Relaxed structures: Fm-3m Al(100) on C2/m TaAs2(20-1)

12 cells of Al(100) on 4 of TaAs2(20-1), with [011] along [1-32]; the film is strained by +1.3% and −3.6% in the plane and +1.5% along its normal. The learned potential PET-MAD placed the film on the substrate, for up to three pairs of terminations. DFT then relaxed up to 6 Å on each side of the interface, with the rest of the substrate held and the rest of the film rigid, and the same atoms of each slab alone.

The interface (Al72As48Ta24), relaxed in r2SCAN+rVV10:
144
Lattice="-5.1092 6.8015 0 -8.5153 -6.8015 0 0 0 38.4" pbc="T T F"
As -11.921 -0.664 7.086
As -8.514 -0.664 7.086
As -5.108 -0.665 7.086
As -1.702 -0.664 7.086
As -8.514 -4.424 7.29
As -10.217 2.377 7.29
As -6.811 2.377 7.29
As -3.405 2.377 7.29
Ta -10.221 -2.541 7.972
Ta -6.815 -2.541 7.972
Ta -3.409 -2.541 7.972
Ta -5.112 4.26 7.972
Ta -8.516 -6.531 9.004
Ta -10.219 0.27 9.004
Ta -6.813 0.27 9.004
Ta -3.407 0.27 9.004
As -6.814 -4.592 9.608
As -8.517 2.209 9.608
As -5.111 2.209 9.608
As -1.705 2.209 9.608
As -11.92 -1.692 9.869
As -8.514 -1.692 9.869
As -5.108 -1.692 9.869
As -6.811 5.11 9.869
As -8.515 -6.798 11.73
As -10.218 0.003 11.73
As -6.812 0.003 11.73
As -3.406 0.003 11.73
As -10.218 -3.907 11.95
As -6.812 -3.907 11.95
As -8.515 2.894 11.95
As -5.109 2.894 11.95
Ta -11.921 -1.956 12.551
Ta -8.515 -1.956 12.551
Ta -5.109 -1.956 12.551
Ta -6.812 4.845 12.551
Ta -11.921 0.843 13.653
Ta -8.515 0.843 13.653
Ta -5.109 0.843 13.653
Ta -1.703 0.843 13.653
As -8.515 -4.008 14.253
As -5.109 -4.008 14.253
As -6.812 2.794 14.253
As -3.406 2.794 14.253
As -10.216 -1.107 14.473
As -6.81 -1.109 14.476
As -3.403 -1.108 14.478
As -5.105 5.695 14.475
As -5.101 0.555 16.344
As -11.923 0.58 16.376
As -8.511 0.567 16.358
As -1.696 0.565 16.358
As -5.09 -3.353 16.614
As -8.508 -3.343 16.607
As -6.796 3.468 16.595
As -3.401 3.473 16.585
Ta -10.21 -1.381 17.176
Ta -6.794 -1.405 17.187
Ta -3.399 -1.406 17.199
Ta -5.104 5.418 17.191
Ta -8.522 -5.37 18.306
Ta -10.211 1.422 18.304
Ta -6.809 1.427 18.255
Ta -3.4 1.426 18.251
As -6.854 -3.46 19.044
As -10.283 -3.442 18.966
As -8.489 -0.527 19.049
As -5.099 -0.474 19.038
As -8.511 3.315 19.034
As -5.114 3.325 18.959
As -11.911 -0.508 19.09
As -1.7 -0.477 19.071
Al -6.971 1.724 21.131
Al -10.754 2.275 21.124
Al -7.923 -6.119 21.201
Al -9.509 -3.957 21.248
Al -3.217 1.218 21.173
Al -7.433 -2.221 21.265
Al -11.27 -1.68 21.288
Al -9.196 0.086 21.319
Al -3.571 -2.792 21.42
Al -1.488 -1.095 21.442
Al -5.297 -0.586 21.45
Al -4.892 3.492 21.403
Al -7.623 -4.221 23.215
Al -9.346 -1.944 23.237
Al -7.246 -0.233 23.239
Al -11.078 0.357 23.226
Al -1.267 0.931 23.232
Al -5.094 1.463 23.219
Al -8.912 2.005 23.234
Al -2.938 3.158 23.231
Al -5.524 -2.562 23.26
Al -3.387 -0.78 23.286
Al -6.785 3.701 23.28
Al -4.65 5.474 23.258
Al -9.539 -3.92 25.248
Al -3.608 -2.78 25.245
Al -1.456 -1.087 25.243
Al -5.317 -0.52 25.236
Al -3.17 1.185 25.248
Al -4.856 3.454 25.235
Al -7.852 -6.18 25.261
Al -5.728 -4.493 25.262
Al -7.437 -2.216 25.252
Al -11.249 -1.65 25.25
Al -9.147 0.048 25.255
Al -7.01 1.744 25.251
Al -7.644 -4.206 27.301
Al -5.515 -2.505 27.301
Al -9.347 -1.938 27.301
Al -3.387 -0.805 27.301
Al -7.218 -0.238 27.301
Al -11.05 0.329 27.301
Al -1.258 0.895 27.301
Al -5.09 1.462 27.301
Al -8.921 2.029 27.301
Al -2.961 3.163 27.301
Al -6.793 3.729 27.301
Al -4.664 5.43 27.301
Al -7.858 -6.19 29.336
Al -5.729 -4.49 29.336
Al -9.561 -3.923 29.336
Al -3.6 -2.79 29.336
Al -7.432 -2.223 29.336
Al -11.264 -1.656 29.336
Al -1.471 -1.089 29.336
Al -5.303 -0.522 29.336
Al -9.135 0.044 29.336
Al -3.174 1.178 29.336
Al -7.006 1.745 29.336
Al -4.877 3.445 29.336
Al -7.643 -4.208 31.384
Al -5.515 -2.507 31.384
Al -9.347 -1.941 31.384
Al -3.386 -0.807 31.384
Al -7.218 -0.24 31.384
Al -11.05 0.327 31.384
Al -1.257 0.893 31.384
Al -5.089 1.46 31.384
Al -8.921 2.027 31.384
Al -2.96 3.16 31.384
Al -6.792 3.727 31.384
Al -4.663 5.428 31.384

The strained slab of Fm-3m Al(100) alone (Al72), relaxed in r2SCAN+rVV10:
72
Lattice="-5.1092 6.8015 0 -8.5153 -6.8015 0 0 0 24" pbc="T T F"
Al -7.851 -6.189 6.978
Al -5.722 -4.488 6.978
Al -9.554 -3.921 6.978
Al -3.593 -2.788 6.978
Al -7.425 -2.221 6.978
Al -11.257 -1.654 6.978
Al -1.464 -1.087 6.978
Al -5.296 -0.521 6.978
Al -9.128 0.046 6.978
Al -3.167 1.18 6.978
Al -6.999 1.746 6.978
Al -4.87 3.447 6.978
Al -7.638 -4.205 8.994
Al -5.509 -2.504 8.994
Al -9.341 -1.938 8.994
Al -3.38 -0.804 8.994
Al -7.212 -0.237 8.994
Al -11.044 0.329 8.994
Al -1.251 0.896 8.994
Al -5.083 1.463 8.994
Al -8.915 2.03 8.994
Al -2.954 3.163 8.994
Al -6.786 3.73 8.994
Al -4.657 5.431 8.994
Al -7.851 -6.189 10.977
Al -5.722 -4.488 10.977
Al -9.554 -3.921 10.977
Al -3.593 -2.788 10.977
Al -7.425 -2.221 10.977
Al -11.257 -1.654 10.977
Al -1.464 -1.088 10.977
Al -5.296 -0.521 10.977
Al -9.128 0.046 10.977
Al -3.167 1.18 10.977
Al -6.999 1.746 10.977
Al -4.87 3.447 10.977
Al -7.638 -4.205 13.016
Al -5.509 -2.504 13.016
Al -9.341 -1.938 13.016
Al -3.38 -0.804 13.016
Al -7.212 -0.237 13.016
Al -11.044 0.33 13.016
Al -1.251 0.896 13.016
Al -5.083 1.463 13.016
Al -8.915 2.03 13.016
Al -2.954 3.164 13.016
Al -6.786 3.73 13.016
Al -4.657 5.431 13.016
Al -7.851 -6.189 15.051
Al -5.723 -4.489 15.051
Al -9.554 -3.922 15.051
Al -3.594 -2.789 15.051
Al -7.425 -2.222 15.051
Al -11.257 -1.655 15.051
Al -1.465 -1.088 15.051
Al -5.297 -0.522 15.051
Al -9.129 0.045 15.051
Al -3.168 1.179 15.051
Al -7 1.746 15.051
Al -4.871 3.446 15.051
Al -7.637 -4.207 17.099
Al -5.508 -2.507 17.099
Al -9.34 -1.94 17.099
Al -3.379 -0.806 17.099
Al -7.211 -0.239 17.099
Al -11.043 0.327 17.099
Al -1.251 0.894 17.099
Al -5.082 1.461 17.099
Al -8.914 2.028 17.099
Al -2.954 3.161 17.099
Al -6.785 3.728 17.099
Al -4.657 5.429 17.099
